Relaxed structures from a DFT study of Si on V's site paired with one V vacancy in VSi2 (P6222)

They can include metastable forms and reference structures, such as a clean host or a free molecule. Learned potentials proposed many of the starting structures, and made any amorphous part.

A periodic cell (Si109V52), relaxed in r2SCAN:
161
Lattice="0 0 12.6521 13.5893 0 0 -6.7947 11.7687 0" pbc="T T T"
Si 5.635 0.643 1.048
Si 10.125 0.623 1.048
V 3.423 1.981 1.046
Si 10.197 3.248 1.024
Si 7.913 4.555 1.048
Si -1.101 7.219 1.05
V 3.383 9.807 1.049
V 7.916 9.819 1.038
V 7.919 1.954 1.053
Si -0.691 2.147 1.071
Si 5.703 3.283 1.054
Si 1.368 3.398 1.064
Si 3.457 4.613 1.056
Si -1.135 4.655 1.057
V -3.382 5.855 1.054
V 1.156 5.904 1.052
V 5.68 5.896 1.053
Si 3.428 7.225 1.052
Si 7.952 7.205 1.052
Si -3.434 8.491 1.06
Si 1.105 8.49 1.055
Si 5.64 8.498 1.057
V -1.151 9.808 1.063
Si -3.423 11.118 1.095
Si 1.155 11.131 1.053
Si 5.651 11.121 1.069
Si 1.318 0.596 1.199
Si 4.534 1.273 3.148
V 0.019 3.885 3.121
V 9.079 3.896 3.147
Si 6.792 10.477 3.141
Si 0.051 1.235 3.239
Si 9.057 1.264 3.163
Si 11.351 2.549 3.17
Si 2.293 2.59 3.186
Si 6.788 2.632 3.16
V 4.547 3.93 3.173
Si -2.249 5.169 3.164
Si 2.281 5.173 3.161
Si 6.803 5.191 3.161
Si 0.003 6.561 3.16
Si 4.537 6.572 3.164
Si 9.065 6.575 3.159
V -2.262 7.829 3.156
V 2.265 7.843 3.161
V 6.796 7.833 3.165
Si -4.529 9.138 3.164
Si -0.014 9.121 3.167
Si 4.537 9.13 3.161
Si -2.276 10.482 3.192
Si 2.257 10.484 3.163
V -0.021 11.76 3.164
V 4.525 11.757 3.19
Si 3.333 0.635 5.225
Si -5.59 11.14 5.214
Si 7.943 0.634 5.271
Si 12.47 0.634 5.304
V 1.139 1.973 5.304
V 5.646 1.96 5.266
V 10.18 1.955 5.278
Si -1.153 3.279 5.263
Si 3.37 3.282 5.273
Si 7.899 3.28 5.265
Si 10.218 4.548 5.263
Si 1.154 4.554 5.261
Si 5.692 4.566 5.273
V -1.135 5.878 5.265
V 3.397 5.89 5.269
V 7.932 5.876 5.266
Si -3.422 7.203 5.266
Si 1.106 7.202 5.268
Si 5.642 7.206 5.271
Si -1.114 8.48 5.271
Si 3.427 8.482 5.27
Si 7.96 8.494 5.267
V -3.401 9.798 5.289
V 1.131 9.801 5.271
V 5.678 9.808 5.268
Si -1.17 11.128 5.281
Si 3.359 11.123 5.275
Si 1.098 0.627 7.378
Si 5.615 0.641 7.382
Si 10.156 0.634 7.376
V 3.393 1.962 7.387
V 7.913 1.959 7.376
V 12.453 1.96 7.381
Si 1.164 3.284 7.387
Si 5.677 3.281 7.378
Si 10.211 3.282 7.371
Si -1.162 4.557 7.373
Si 3.369 4.564 7.378
Si 7.893 4.56 7.375
V 1.129 5.884 7.375
V 5.659 5.885 7.38
V 10.186 5.879 7.374
Si -1.113 7.201 7.377
Si 3.422 7.208 7.379
Si 7.946 7.205 7.376
Si -3.432 8.485 7.385
Si 1.099 8.481 7.376
Si 5.636 8.487 7.379
V -1.142 9.806 7.382
V 3.393 9.805 7.377
V 7.917 9.81 7.385
Si -3.381 11.143 7.376
Si 1.146 11.127 7.377
Si 5.693 11.124 7.386
V 2.254 0.002 9.497
Si 0 1.283 9.494
Si 4.513 1.277 9.496
Si 9.04 1.27 9.477
Si 2.248 2.641 9.504
Si 6.783 2.645 9.483
Si 11.303 2.632 9.46
V -0.004 3.929 9.477
V 4.524 3.923 9.492
V 9.053 3.921 9.479
Si -2.268 5.197 9.48
Si 2.267 5.204 9.484
Si 6.793 5.202 9.486
Si -0.004 6.568 9.482
Si 4.529 6.575 9.485
Si 9.054 6.572 9.486
V -2.27 7.842 9.486
V 2.261 7.848 9.484
V 6.792 7.853 9.49
Si -4.537 9.132 9.491
Si -0.009 9.122 9.485
Si 4.528 9.131 9.488
Si -2.281 10.491 9.484
Si 2.251 10.483 9.483
Si 6.791 10.503 9.506
V -0.013 11.765 9.485
V 4.515 11.765 9.474
Si -1.181 3.284 11.544
Si 3.415 0.635 11.61
Si 7.937 0.635 11.595
Si 12.406 0.694 11.589
V 10.167 1.948 11.56
V 5.655 1.963 11.594
Si 3.368 3.298 11.598
Si 7.894 3.28 11.59
Si 1.148 4.585 11.583
Si 5.69 4.569 11.593
Si 10.2 4.557 11.588
V -1.14 5.884 11.587
V 3.403 5.899 11.59
V 7.92 5.889 11.595
Si -3.43 7.209 11.598
Si 1.101 7.217 11.591
Si 5.634 7.218 11.594
Si -1.118 8.491 11.592
Si 3.416 8.493 11.593
Si 7.948 8.499 11.594
V -3.406 9.813 11.598
V 1.113 9.806 11.595
V 5.645 9.838 11.608
Si -1.178 11.129 11.594
Si 3.35 11.134 11.588
Si -5.712 11.189 11.624
V 1.088 1.998 11.656

A periodic cell (Si109V52), relaxed in r2SCAN:
161
Lattice="0 0 12.6521 13.5893 0 0 -6.7947 11.7687 0" pbc="T T T"
Si -1.086 4.678 0.943
Si 1.139 0.659 1.021
Si 1.179 3.312 1.033
Si 3.371 4.561 1.05
Si -1.15 7.12 1.002
Si -3.421 8.47 1.044
Si 5.626 8.469 1.049
V -1.155 9.78 1.042
Si -3.384 11.133 1.047
Si 9.985 0.533 1.055
Si 5.619 0.634 1.052
Si 12.132 1.774 1.123
V 7.903 1.947 1.059
V 3.407 1.966 1.052
Si 5.682 3.279 1.054
Si 10.122 3.312 1.059
Si 7.883 4.566 1.056
V 1.149 5.881 1.061
V 5.661 5.885 1.053
V 10.188 5.868 1.066
Si 3.416 7.202 1.053
Si 7.949 7.209 1.053
Si 1.094 8.463 1.055
V 3.377 9.798 1.051
V 7.908 9.833 1.051
Si 5.661 11.037 1.06
Si 1.084 11.086 1.054
V 2.247 0.022 3.149
V 11.309 0.049 3.126
Si -2.234 5.194 3.142
Si 0.007 1.346 3.199
Si 4.527 1.284 3.164
Si 9.038 1.291 3.184
Si 2.266 2.663 3.159
Si 6.787 2.65 3.168
Si 11.318 2.673 3.24
V 0.008 3.922 3.178
V 4.537 3.932 3.164
V 9.06 3.923 3.172
Si 2.265 5.207 3.164
Si 6.792 5.207 3.17
Si -0.007 6.573 3.155
Si 4.532 6.576 3.163
Si 9.064 6.571 3.166
V -2.265 7.849 3.16
V 2.264 7.851 3.163
V 6.793 7.853 3.16
Si -4.533 9.13 3.157
Si -0.014 9.114 3.164
Si 4.524 9.13 3.16
Si -2.273 10.49 3.159
Si 2.249 10.495 3.159
Si 6.782 10.512 3.168
V -0.015 11.764 3.166
Si 3.42 0.641 5.267
Si 7.942 0.637 5.279
Si 12.475 0.643 5.274
V 1.143 1.968 5.288
V 5.66 1.963 5.274
V 10.185 1.963 5.29
Si -1.133 3.298 5.307
Si 3.379 3.29 5.272
Si 7.902 3.285 5.281
Si 1.165 4.568 5.271
Si 5.692 4.564 5.275
Si 10.226 4.565 5.27
V -1.131 5.885 5.274
V 3.403 5.89 5.267
V 7.932 5.884 5.271
Si -3.42 7.207 5.27
Si 1.104 7.207 5.265
Si 5.639 7.213 5.27
Si -1.111 8.479 5.273
Si 3.423 8.49 5.271
Si 7.953 8.488 5.268
V -3.402 9.811 5.269
V 1.132 9.809 5.269
V 5.664 9.814 5.269
Si -5.689 11.141 5.268
Si -1.165 11.13 5.27
Si 3.373 11.138 5.265
Si 1.111 0.64 7.375
Si 5.641 0.638 7.38
Si 10.164 0.639 7.386
V -1.131 1.965 7.383
V 3.407 1.962 7.378
V 7.936 1.964 7.388
Si 1.167 3.296 7.375
Si 5.7 3.286 7.381
Si 10.229 3.293 7.391
Si -1.167 4.575 7.396
Si 3.382 4.567 7.379
Si 7.916 4.566 7.385
V -3.392 5.884 7.381
V 1.138 5.892 7.374
V 5.669 5.888 7.378
Si -1.092 7.206 7.386
Si 3.423 7.21 7.377
Si 7.955 7.209 7.381
Si -3.42 8.485 7.372
Si 1.107 8.478 7.377
Si 5.638 8.489 7.377
V -5.662 9.812 7.376
V -1.13 9.807 7.375
V 3.396 9.808 7.377
Si -3.368 11.132 7.375
Si 1.16 11.129 7.381
Si 5.688 11.135 7.378
V 2.27 0.003 9.481
V 6.801 0.008 9.489
Si 0.02 1.295 9.463
Si 4.541 1.281 9.486
Si 9.073 1.282 9.499
Si 2.282 2.655 9.48
Si 6.808 2.651 9.493
Si 11.342 2.662 9.501
V 0.024 3.924 9.458
V 4.547 3.925 9.486
V 9.079 3.94 9.504
Si 2.266 5.206 9.486
Si 6.802 5.208 9.489
Si -0.044 6.492 9.537
Si 4.538 6.568 9.482
Si 9.076 6.57 9.495
V 2.258 7.832 9.493
V -2.271 7.85 9.469
V 6.794 7.856 9.489
Si -4.527 9.124 9.487
Si -0.004 9.114 9.478
Si 4.527 9.123 9.486
Si -2.264 10.49 9.485
Si 2.261 10.489 9.485
Si 6.793 10.497 9.484
V 4.53 11.766 9.483
Si -2.197 5.285 9.555
Si 12.5 0.67 11.548
Si 3.429 0.642 11.59
Si 7.952 0.626 11.6
V 10.229 1.942 11.636
V 1.167 1.968 11.563
V 5.671 1.96 11.597
Si -1.066 3.27 11.604
Si 3.368 3.299 11.593
Si 7.918 3.287 11.606
Si 1.154 4.581 11.581
Si 5.698 4.561 11.596
Si 10.228 4.554 11.621
V 3.417 5.888 11.588
V 7.924 5.886 11.595
Si -3.4 7.191 11.595
Si 1.11 7.196 11.611
Si 5.639 7.206 11.59
Si -1.116 8.471 11.569
Si 3.414 8.474 11.597
Si 7.97 8.477 11.596
V -3.399 9.81 11.597
V 1.121 9.785 11.591
V 5.663 9.817 11.591
Si -5.675 11.137 11.589
Si -1.161 11.114 11.589
Si 3.379 11.112 11.583

A periodic cell (Si109V52), relaxed in r2SCAN:
161
Lattice="0 0 12.6521 13.5893 0 0 -6.7947 11.7687 0" pbc="T T T"
Si 1.299 0.641 1.035
Si 5.629 0.652 1.035
Si 10.196 3.261 1.025
Si 1.431 3.362 1.015
V 1.162 5.888 1.049
Si -1.097 7.226 1.048
Si 1.145 11.135 1.05
Si 10.135 0.617 1.054
V 7.926 1.956 1.062
Si -0.72 2.176 1.057
Si 5.68 3.274 1.06
Si 7.896 4.55 1.05
Si 3.456 4.601 1.079
Si -1.109 4.659 1.05
V -3.378 5.861 1.052
V 5.685 5.899 1.052
Si 3.43 7.21 1.056
Si 7.955 7.21 1.055
Si -3.424 8.495 1.056
Si 1.113 8.488 1.053
Si 5.635 8.497 1.059
V -1.141 9.82 1.052
V 3.385 9.805 1.053
V 7.908 9.828 1.05
Si -3.352 11.126 1.081
Si 5.671 11.141 1.084
Si 4.492 1.359 3.116
Si 2.339 2.555 3.141
V 0.036 3.854 3.101
V 9.085 3.899 3.147
V 6.774 0.009 3.156
Si 0.006 1.245 3.218
Si 9.054 1.263 3.169
Si 6.787 2.644 3.163
Si 11.323 2.55 3.172
V 4.561 3.933 3.198
Si -2.244 5.164 3.16
Si 2.285 5.191 3.166
Si 6.806 5.196 3.164
Si 0.005 6.564 3.157
Si 4.538 6.569 3.167
Si 9.068 6.557 3.16
V -2.263 7.833 3.158
V 2.262 7.845 3.162
V 6.797 7.84 3.162
Si -4.53 9.121 3.162
Si -0.004 9.118 3.162
Si 4.522 9.121 3.167
Si -2.268 10.495 3.179
Si 2.25 10.488 3.161
Si 6.782 10.478 3.166
V -4.544 11.764 3.184
V 4.501 11.752 3.199
Si 3.434 0.644 5.27
Si 7.936 0.636 5.274
Si 12.459 0.629 5.298
V 1.137 1.961 5.28
V 5.664 1.958 5.278
V 10.181 1.954 5.284
Si -1.15 3.276 5.258
Si 3.371 3.283 5.274
Si 7.907 3.282 5.268
Si 1.155 4.543 5.258
Si 5.697 4.561 5.28
Si 10.221 4.55 5.265
V -1.131 5.873 5.26
V 3.394 5.882 5.273
V 7.935 5.883 5.271
Si -3.42 7.204 5.267
Si 1.104 7.199 5.268
Si 5.639 7.208 5.274
Si -1.113 8.482 5.268
Si 3.418 8.478 5.273
Si 7.953 8.482 5.273
V -3.401 9.809 5.274
V 1.12 9.803 5.271
V 5.658 9.803 5.277
Si -5.691 11.133 5.283
Si -1.165 11.137 5.278
Si 3.353 11.12 5.279
Si 1.103 0.641 7.386
Si 5.622 0.643 7.388
Si 10.153 0.633 7.378
V 3.392 1.963 7.385
V 7.919 1.96 7.382
V 12.454 1.961 7.378
Si 1.166 3.282 7.382
Si 5.682 3.284 7.381
Si 10.213 3.284 7.372
Si -1.159 4.556 7.368
Si 3.37 4.557 7.377
Si 7.895 4.561 7.378
V 1.131 5.881 7.374
V 5.661 5.885 7.38
V 10.188 5.882 7.375
Si -1.113 7.201 7.375
Si 3.42 7.204 7.381
Si 7.949 7.206 7.381
Si -3.428 8.484 7.382
Si 1.1 8.479 7.378
Si 5.632 8.481 7.383
V -1.141 9.804 7.38
V 3.39 9.802 7.38
V 7.922 9.805 7.383
Si -3.383 11.135 7.38
Si 1.147 11.126 7.378
Si 5.686 11.126 7.385
V 2.256 0.002 9.499
Si -0.005 1.281 9.483
Si 4.512 1.274 9.498
Si 9.044 1.271 9.479
Si 6.783 2.647 9.482
Si 11.303 2.631 9.455
Si 2.266 2.657 9.503
V 0 3.927 9.475
V 4.525 3.928 9.487
V 9.057 3.923 9.48
Si -2.264 5.197 9.479
Si 2.277 5.201 9.484
Si 6.795 5.204 9.491
Si 0 6.567 9.481
Si 4.531 6.57 9.489
Si 9.057 6.571 9.487
V -2.269 7.846 9.489
V 2.263 7.844 9.486
V 6.793 7.853 9.491
Si -4.535 9.133 9.492
Si -0.007 9.124 9.484
Si 4.526 9.128 9.491
Si -2.281 10.498 9.49
Si 2.251 10.484 9.486
Si 6.781 10.495 9.495
V -0.013 11.766 9.486
V 4.514 11.762 9.473
Si -1.181 3.289 11.537
Si 7.937 0.64 11.596
Si 12.403 0.685 11.579
V 1.096 1.991 11.606
V 5.658 1.972 11.584
V 10.173 1.95 11.564
Si 7.897 3.281 11.594
Si 1.154 4.584 11.572
Si 5.689 4.558 11.601
Si 10.201 4.561 11.587
V -1.138 5.885 11.588
V 3.411 5.882 11.597
V 7.928 5.893 11.599
Si -3.429 7.215 11.598
Si 1.104 7.216 11.591
Si 5.638 7.218 11.598
Si -1.112 8.489 11.589
Si 3.419 8.485 11.597
Si 7.943 8.494 11.599
V -3.413 9.826 11.605
V 1.121 9.802 11.595
V 5.643 9.835 11.614
Si -1.171 11.139 11.59
Si 3.35 11.131 11.592
Si -5.71 11.164 11.6
Si 3.374 0.731 11.659
Si 3.415 3.219 11.655

A periodic cell (Si109V52), relaxed in r2SCAN:
161
Lattice="0 0 12.6521 13.5893 0 0 -6.7947 11.7687 0" pbc="T T T"
Si 10.116 0.612 1.031
V 7.914 1.953 1.048
Si 10.179 3.263 1.019
Si 3.428 4.586 1.049
Si 7.903 4.559 1.046
V 1.15 5.889 1.048
Si -1.102 7.217 1.049
Si 3.426 7.215 1.049
Si 1.11 8.483 1.05
V -5.676 9.837 1.048
V 3.39 9.807 1.044
Si -3.354 11.131 1.045
Si 1.15 11.125 1.047
Si 1.19 0.629 1.056
Si 5.641 0.642 1.052
V 3.414 1.972 1.052
Si 5.694 3.282 1.054
Si 1.315 3.364 1.063
Si -1.138 4.637 1.061
V 5.669 5.89 1.052
V 10.203 5.863 1.05
Si 7.949 7.209 1.052
Si -3.424 8.484 1.051
Si 5.633 8.494 1.052
V -1.133 9.805 1.05
Si 5.654 11.118 1.061
Si -0.861 2.074 1.339
V 0.006 3.882 3.126
V 9.073 3.911 3.148
V 2.277 0.004 3.155
V 11.324 0.039 3.165
Si 4.53 1.273 3.169
Si 9.054 1.273 3.159
Si 2.263 2.581 3.212
Si 6.8 2.638 3.161
Si 11.298 2.635 3.241
V 4.532 3.912 3.175
Si -2.257 5.199 3.171
Si 2.275 5.195 3.152
Si 6.796 5.195 3.163
Si 0.004 6.565 3.159
Si 4.535 6.574 3.162
Si 9.058 6.566 3.159
V -2.267 7.843 3.159
V 2.267 7.849 3.158
V 6.793 7.846 3.158
Si -4.532 9.127 3.16
Si 0.001 9.118 3.16
Si 4.527 9.127 3.161
Si -2.26 10.487 3.167
Si 2.266 10.494 3.157
Si 6.784 10.506 3.155
V 0.001 11.76 3.162
Si 0.175 1.341 3.475
Si 1.156 4.555 5.247
Si 3.421 0.645 5.279
Si 7.947 0.636 5.271
Si 12.434 0.636 5.332
V 5.675 1.959 5.268
V 10.177 1.955 5.285
Si -1.115 3.271 5.29
Si 3.382 3.276 5.299
Si 7.903 3.284 5.267
Si 10.231 4.546 5.272
Si 5.684 4.557 5.276
V -1.137 5.882 5.271
V 3.391 5.872 5.269
V 7.929 5.884 5.267
Si -3.423 7.206 5.268
Si 1.107 7.191 5.264
Si 5.641 7.208 5.268
Si -1.109 8.477 5.267
Si 3.421 8.482 5.268
Si 7.952 8.496 5.266
V -3.393 9.801 5.274
V 1.132 9.803 5.265
V 5.668 9.823 5.274
Si -5.678 11.14 5.253
Si -1.169 11.134 5.272
Si 3.371 11.13 5.27
Si 1.148 0.73 7.334
Si 1.111 3.2 7.321
Si 5.63 0.638 7.377
Si 10.155 0.633 7.38
V 3.402 1.958 7.397
V 7.919 1.96 7.377
V 12.44 1.969 7.403
Si 5.682 3.284 7.378
Si 10.213 3.283 7.38
Si -1.161 4.553 7.377
Si 3.363 4.556 7.386
Si 7.896 4.564 7.375
V 1.122 5.866 7.367
V 5.663 5.89 7.377
V 10.182 5.886 7.377
Si -1.115 7.202 7.376
Si 3.422 7.206 7.376
Si 7.95 7.213 7.375
Si -3.423 8.485 7.378
Si 1.099 8.474 7.372
Si 5.633 8.485 7.377
V -5.659 9.827 7.371
V -1.135 9.802 7.375
V 3.389 9.8 7.373
Si -3.382 11.139 7.375
Si 1.151 11.124 7.374
Si 5.691 11.132 7.393
V 2.253 0 9.49
Si 0.004 1.274 9.482
Si 4.52 1.277 9.491
Si 9.044 1.271 9.478
Si 6.787 2.645 9.484
Si 11.316 2.642 9.478
Si 2.243 2.652 9.484
V -0.003 3.925 9.482
V 4.525 3.923 9.489
V 9.052 3.923 9.483
Si -2.266 5.195 9.484
Si 2.258 5.197 9.483
Si 6.791 5.203 9.485
Si -0.005 6.557 9.482
Si 4.527 6.57 9.482
Si 9.054 6.572 9.487
V -2.27 7.84 9.487
V 2.26 7.84 9.48
V 6.792 7.858 9.485
Si -4.536 9.133 9.487
Si -0.007 9.117 9.481
Si 4.527 9.129 9.483
Si -2.273 10.488 9.484
Si 2.253 10.481 9.478
Si 6.792 10.504 9.491
V -0.009 11.764 9.482
V 4.52 11.762 9.475
Si 3.414 0.645 11.594
Si 7.941 0.633 11.59
Si 12.409 0.701 11.581
V 10.164 1.946 11.558
V 1.109 1.988 11.616
V 5.656 1.963 11.593
Si -1.152 3.231 11.592
Si 3.366 3.289 11.591
Si 7.893 3.283 11.59
Si 1.149 4.565 11.587
Si 5.687 4.566 11.594
Si 10.21 4.552 11.587
V -1.134 5.865 11.597
V 3.401 5.892 11.589
V 7.92 5.891 11.595
Si -3.429 7.208 11.595
Si 1.103 7.206 11.589
Si 5.633 7.215 11.592
Si -1.111 8.481 11.589
Si 3.415 8.486 11.589
Si 7.947 8.494 11.595
V -3.404 9.808 11.598
V 1.119 9.8 11.59
V 5.648 9.83 11.602
Si -1.169 11.13 11.592
Si 3.355 11.128 11.581
Si -5.706 11.164 11.598

A periodic cell (Si109V52), relaxed in r2SCAN:
161
Lattice="0 0 12.6521 13.5893 0 0 -6.7947 11.7687 0" pbc="T T T"
Si 1.151 0.641 0.982
Si 5.638 0.641 1.043
Si 10.164 0.65 1.035
V 3.408 1.96 1.029
V 7.909 1.964 1.046
Si 1.111 3.275 1.025
Si 5.681 3.289 1.047
Si 10.203 3.281 1.015
Si 3.354 4.551 1.042
Si 7.901 4.562 1.038
V 1.133 5.887 1.044
V 5.656 5.889 1.047
V 10.194 5.877 1.046
Si 3.419 7.211 1.047
Si 7.944 7.213 1.046
Si -3.425 8.487 1.047
Si 1.104 8.482 1.047
Si 5.632 8.501 1.049
V -5.672 9.828 1.041
V -1.136 9.808 1.049
V 3.388 9.806 1.041
Si -3.376 11.135 1.044
Si 1.165 11.139 1.043
Si -1.161 4.56 1.067
Si -1.112 7.195 1.051
Si 5.674 11.145 1.061
Si -0.179 1.345 2.84
V 2.261 0.043 3.149
Si 9.054 1.277 3.145
Si 2.287 2.639 3.075
Si 11.322 2.586 3.102
V 9.053 3.916 3.139
Si 2.253 5.203 3.143
Si 2.256 10.491 3.147
V 11.308 0.008 3.16
Si 4.531 1.278 3.155
Si 6.785 2.643 3.153
V -0.011 3.886 3.188
V 4.512 3.916 3.167
Si -2.279 5.199 3.162
Si 6.789 5.2 3.152
Si -0.008 6.57 3.155
Si 4.526 6.571 3.156
Si 9.05 6.579 3.152
V 2.262 7.848 3.156
V -2.272 7.854 3.157
V 6.792 7.85 3.156
Si -4.531 9.132 3.153
Si -0.005 9.123 3.154
Si 4.528 9.132 3.154
Si -2.271 10.498 3.157
Si 6.801 10.511 3.16
V -0.005 11.765 3.153
Si 0.855 2.08 4.977
Si 3.469 0.616 5.284
Si 7.944 0.646 5.263
Si 12.395 0.633 5.258
V 5.67 1.957 5.266
V 10.171 1.976 5.262
Si 3.406 3.268 5.296
Si 7.891 3.286 5.261
Si -1.32 3.369 5.252
Si 1.134 4.642 5.254
Si 5.682 4.563 5.269
Si 10.157 4.59 5.266
V -1.154 5.894 5.267
V 3.382 5.868 5.264
V 7.916 5.895 5.263
Si -3.43 7.22 5.265
Si 1.098 7.221 5.266
Si 5.636 7.214 5.263
Si -1.115 8.487 5.265
Si 3.419 8.489 5.263
Si 7.952 8.499 5.263
V -3.394 9.811 5.27
V 1.129 9.809 5.264
V 5.671 9.841 5.267
Si -5.658 11.123 5.253
Si -1.155 11.129 5.268
Si 3.349 11.135 5.269
V -1.113 1.993 7.35
Si 5.645 0.638 7.376
Si 10.171 0.649 7.372
Si 1.176 0.705 7.385
V 3.422 1.95 7.409
V 7.929 1.967 7.373
Si 1.148 3.236 7.374
Si 5.692 3.287 7.377
Si 10.22 3.293 7.376
Si -1.153 4.569 7.38
Si 3.376 4.556 7.38
Si 7.898 4.57 7.373
V -3.405 5.897 7.377
V 1.13 5.87 7.369
V 5.665 5.895 7.372
Si -1.107 7.21 7.377
Si 3.425 7.212 7.372
Si 7.952 7.22 7.375
Si -3.419 8.49 7.378
Si 1.107 8.486 7.378
Si 5.639 8.498 7.372
V -5.652 9.834 7.365
V -1.123 9.804 7.376
V 3.4 9.812 7.368
Si -3.359 11.133 7.386
Si 1.165 11.134 7.375
Si 5.702 11.168 7.368
V 6.8 0 9.484
V 11.332 0.005 9.477
Si -0.008 1.278 9.484
Si 4.542 1.276 9.488
Si 9.065 1.282 9.475
Si 2.27 2.646 9.489
Si 6.798 2.649 9.482
Si 11.342 2.657 9.483
V -0.001 3.93 9.484
V 4.534 3.928 9.484
V 9.061 3.927 9.477
Si -2.262 5.201 9.484
Si 2.263 5.2 9.482
Si 6.794 5.207 9.482
Si 0.001 6.561 9.485
Si 4.531 6.576 9.48
Si 9.058 6.575 9.484
V -2.263 7.844 9.486
V 2.266 7.845 9.48
V 6.794 7.862 9.482
Si -4.531 9.134 9.483
Si 0.003 9.121 9.486
Si 4.532 9.138 9.48
Si -2.257 10.486 9.489
Si 2.269 10.493 9.483
Si 6.793 10.508 9.475
V -4.523 11.767 9.491
Si 3.43 0.638 11.586
Si 7.955 0.643 11.589
Si 12.438 0.735 11.632
V 1.145 1.973 11.563
V 5.666 1.965 11.589
V 10.183 1.963 11.569
Si -1.115 3.204 11.646
Si 3.372 3.288 11.587
Si 7.903 3.289 11.588
Si 1.157 4.557 11.589
Si 5.689 4.569 11.591
Si 10.222 4.561 11.581
V -1.126 5.87 11.6
V 3.403 5.891 11.59
V 7.922 5.895 11.59
Si -3.426 7.211 11.591
Si 1.111 7.207 11.591
Si 5.635 7.217 11.591
Si -1.103 8.479 11.595
Si 3.419 8.489 11.589
Si 7.952 8.489 11.59
V -3.393 9.805 11.594
V 1.13 9.807 11.592
V 5.655 9.831 11.596
Si -5.695 11.137 11.573
Si -1.155 11.129 11.593
Si 3.378 11.144 11.591

A periodic cell (Si109V52), relaxed in r2SCAN:
161
Lattice="0 0 12.6521 13.5893 0 0 -6.7947 11.7687 0" pbc="T T T"
Si 10.056 0.571 1.04
V 3.426 1.895 1.029
Si 10.153 3.3 1.039
Si -0.991 4.539 1.041
V 1.126 5.904 1.043
V 10.206 5.856 1.044
Si 1.1 8.461 1.045
V 3.38 9.795 1.042
Si 5.631 0.621 1.062
Si 1.161 0.676 1.145
V 7.926 1.956 1.052
Si 5.679 3.279 1.052
Si 3.261 4.482 1.073
Si 7.885 4.562 1.051
V 5.646 5.872 1.051
Si -1.109 7.181 1.054
Si 3.414 7.185 1.052
Si 7.952 7.202 1.058
Si -3.419 8.472 1.056
Si 5.627 8.466 1.053
V -5.675 9.842 1.059
V -1.131 9.786 1.058
Si 5.654 11.048 1.07
Si -3.375 11.105 1.072
Si 1.124 11.101 1.052
Si 12.373 1.933 1.151
Si 2.215 2.688 3.043
V 11.329 0.048 3.128
Si -2.245 5.194 3.138
Si 2.238 5.185 3.139
V 2.265 0.004 3.183
Si 4.519 1.287 3.171
Si 9.054 1.283 3.17
Si 0.013 1.351 3.236
Si 6.787 2.644 3.159
Si 11.302 2.67 3.243
V -0.004 3.925 3.217
V 4.538 3.935 3.154
V 9.06 3.919 3.154
Si 6.79 5.204 3.163
Si 0.004 6.578 3.164
Si 4.524 6.568 3.155
Si 9.065 6.567 3.159
V -2.266 7.849 3.162
V 2.268 7.85 3.16
V 6.796 7.851 3.159
Si -4.528 9.126 3.167
Si 0.002 9.122 3.162
Si 4.531 9.134 3.157
Si -2.256 10.488 3.171
Si 2.264 10.492 3.155
Si 6.792 10.512 3.176
V -0.002 11.766 3.165
Si 3.353 3.273 5.226
Si 3.426 0.645 5.277
Si 7.947 0.639 5.271
Si 12.474 0.641 5.282
V 1.145 1.97 5.284
V 5.66 1.966 5.27
V 10.178 1.965 5.282
Si -1.145 3.295 5.296
Si 7.894 3.289 5.267
Si 1.164 4.573 5.272
Si 5.678 4.566 5.27
Si 10.213 4.572 5.26
V -1.136 5.886 5.262
V 3.394 5.891 5.258
V 7.926 5.891 5.267
Si -3.429 7.218 5.269
Si 1.109 7.214 5.269
Si 5.636 7.213 5.266
Si -1.109 8.492 5.268
Si 3.424 8.493 5.268
Si 7.947 8.496 5.272
V -3.401 9.816 5.276
V 1.136 9.81 5.265
V 5.664 9.816 5.271
Si -5.688 11.143 5.286
Si -1.162 11.136 5.275
Si 3.377 11.14 5.259
Si 5.63 0.642 7.38
Si 10.155 0.641 7.371
Si 1.099 0.652 7.392
V 3.395 1.972 7.374
V 7.92 1.966 7.375
V 12.439 1.969 7.362
Si 1.145 3.299 7.353
Si 5.679 3.29 7.375
Si 10.196 3.297 7.364
Si -1.181 4.58 7.368
Si 3.365 4.562 7.368
Si 7.891 4.57 7.371
V 1.13 5.891 7.376
V 5.655 5.889 7.376
V 10.179 5.896 7.374
Si -1.113 7.215 7.374
Si 3.422 7.211 7.375
Si 7.944 7.217 7.379
Si -3.431 8.496 7.381
Si 1.104 8.488 7.376
Si 5.636 8.493 7.379
V -5.669 9.821 7.39
V -1.144 9.812 7.384
V 3.397 9.815 7.373
Si -3.389 11.148 7.395
Si 1.155 11.133 7.373
Si 5.686 11.143 7.379
Si 2.241 2.668 9.449
Si 11.297 2.661 9.448
V -0.025 3.951 9.427
V 6.799 0.001 9.482
V 11.318 0.013 9.468
Si 4.532 1.3 9.485
Si 9.056 1.281 9.481
Si -0.004 1.392 9.474
Si 6.798 2.651 9.482
V 4.519 3.923 9.489
V 9.049 3.935 9.479
Si -2.275 5.208 9.48
Si 2.243 5.202 9.51
Si 6.793 5.21 9.48
Si -0.007 6.568 9.482
Si 4.523 6.57 9.486
Si 9.053 6.579 9.486
V 2.263 7.85 9.483
V -2.271 7.85 9.488
V 6.791 7.859 9.491
Si -4.533 9.14 9.495
Si -0.002 9.121 9.483
Si 4.527 9.131 9.483
Si -2.263 10.499 9.495
Si 2.259 10.491 9.475
Si 6.795 10.535 9.491
V 2.257 0.073 9.556
Si 12.419 0.637 11.548
Si -1.144 3.26 11.52
Si 3.594 0.533 11.613
Si 7.964 0.632 11.592
V 5.694 1.946 11.599
V 10.212 1.944 11.593
Si 3.506 3.307 11.635
Si 7.91 3.279 11.595
Si 10.228 4.539 11.587
Si 5.719 4.562 11.593
V -1.133 5.858 11.596
V 3.396 5.856 11.603
V 7.93 5.884 11.595
Si -3.417 7.195 11.596
Si 1.112 7.186 11.583
Si 5.635 7.204 11.589
Si -1.099 8.46 11.596
Si 3.418 8.473 11.594
Si 7.963 8.473 11.6
V -3.368 9.782 11.602
V 1.139 9.791 11.59
V 5.671 9.83 11.597
Si -5.656 11.052 11.599
Si -1.091 11.085 11.598
Si 3.377 11.118 11.576
Si 1.126 4.515 11.651
Si 1.483 1.904 11.791
